Relaxed crystal structures

LiTa4C14S8 (P3), relaxed in r2SCAN+rVV10:
{"group": "P3", "cell": {"a": 6.547, "c": 10.045}, "sites": [["C", "3d", 0.1909, 0.2385, -0.0012], ["C", "3d", 0.4767, 0.0953, 0], ["C", "3d", 0.8093, 0.7615, -0.0011], ["C", "3d", 0.5233, 0.9048, -0.0002], ["C", "1b", "1/3", "2/3", -0.0001], ["C", "1c", "2/3", "1/3", 0.0002], ["Li", "1a", 0, 0, 0.2056], ["S", "3d", 0.1678, 0.3361, 0.3556], ["S", "1c", "2/3", "1/3", 0.3488], ["Ta", "1a", 0, 0, 0.5135], ["Ta", "3d", 0.506, 0.0116, 0.5106], ["S", "3d", 0.1681, 0.3369, 0.6646], ["S", "1c", "2/3", "1/3", 0.6706]]}

NaHf4C18S8 (P3m1), relaxed in r2SCAN+rVV10:
{"group": "P3m1", "cell": {"a": 7.342, "c": 10.314}, "sites": [["C", "3d", 0.1113, 0.8887, -0.003], ["C", "3d", 0.4444, 0.5556, -0.0016], ["C", "3d", 0.7775, 0.2225, 0.0001], ["C", "3d", 0.8887, 0.1113, -0.0024], ["C", "3d", 0.5556, 0.4444, 0], ["C", "3d", 0.2225, 0.7775, -0.002], ["Na", "1a", 0, 0, 0.2212], ["S", "3d", 0.1653, 0.8347, 0.3949], ["S", "1c", "2/3", "1/3", 0.3921], ["Hf", "1a", 0, 0, 0.5454], ["Hf", "3d", 0.5009, 0.4991, 0.5334], ["S", "3d", 0.8315, 0.1685, 0.6749], ["S", "1b", "1/3", "2/3", 0.6699]]}

KMo4C14S8 (P3), relaxed in r2SCAN+rVV10:
{"group": "P3", "cell": {"a": 6.487, "c": 11.633}, "sites": [["C", "3d", 0.1907, 0.2384, -0.0006], ["C", "3d", 0.4764, 0.0954, 0.0004], ["C", "3d", 0.8094, 0.7616, -0.0007], ["C", "3d", 0.5236, 0.9047, 0], ["C", "1b", "1/3", "2/3", -0.0003], ["C", "1c", "2/3", "1/3", 0.001], ["K", "1a", 0, 0, 0.2327], ["S", "3d", 0.1676, 0.3354, 0.4473], ["S", "1c", "2/3", "1/3", 0.4454], ["Mo", "1a", 0, 0, 0.5775], ["Mo", "3d", 0.5016, 0.0029, 0.5774], ["S", "3d", 0.1666, 0.3338, 0.7082], ["S", "1c", "2/3", "1/3", 0.709]]}

KMo4C14S8 (P3), relaxed in r2SCAN:
{"group": "P3", "cell": {"a": 6.495, "c": 12.011}, "sites": [["C", "3d", 0.1907, 0.2384, -0.001], ["C", "3d", 0.4764, 0.0954, -0.0005], ["C", "3d", 0.8093, 0.7616, -0.001], ["C", "3d", 0.5236, 0.9047, -0.0007], ["C", "1b", "1/3", "2/3", -0.0009], ["C", "1c", "2/3", "1/3", -0.0002], ["K", "1a", 0, 0, 0.2314], ["S", "3d", 0.1673, 0.3348, 0.4456], ["S", "1c", "2/3", "1/3", 0.4443], ["Mo", "1a", 0, 0, 0.5718], ["Mo", "3d", 0.5013, 0.0024, 0.5717], ["S", "3d", 0.1667, 0.3336, 0.6984], ["S", "1c", "2/3", "1/3", 0.699]]}

KTi7C26S14 (P3), relaxed in r2SCAN+rVV10:
{"group": "P3", "cell": {"a": 8.889, "c": 11.268}, "sites": [["C", "3d", 0.1284, 0.1798, -0.0024], ["C", "3d", 0.2051, 0.4873, 0.0009], ["C", "3d", 0.3594, 0.1027, -0.0001], ["C", "3d", 0.436, 0.4103, 0.001], ["C", "3d", 0.8716, 0.8202, -0.0024], ["C", "3d", 0.7949, 0.5127, 0.001], ["C", "3d", 0.6407, 0.8973, 0], ["C", "3d", 0.564, 0.5897, 0.0007], ["C", "1b", "1/3", "2/3", 0.0017], ["C", "1c", "2/3", "1/3", 0.0013], ["K", "1a", 0, 0, 0.2392], ["S", "3d", 0.2392, 0.1911, 0.4481], ["S", "3d", 0.0952, 0.4761, 0.4457], ["S", "1c", "2/3", "1/3", 0.4464], ["Ti", "1a", 0, 0, 0.579], ["Ti", "3d", 0.4309, 0.1422, 0.5746], ["Ti", "3d", 0.5699, 0.8559, 0.5738], ["S", "3d", 0.7604, 0.8086, 0.7017], ["S", "3d", 0.905, 0.5245, 0.7011], ["S", "1b", "1/3", "2/3", 0.7011]]}
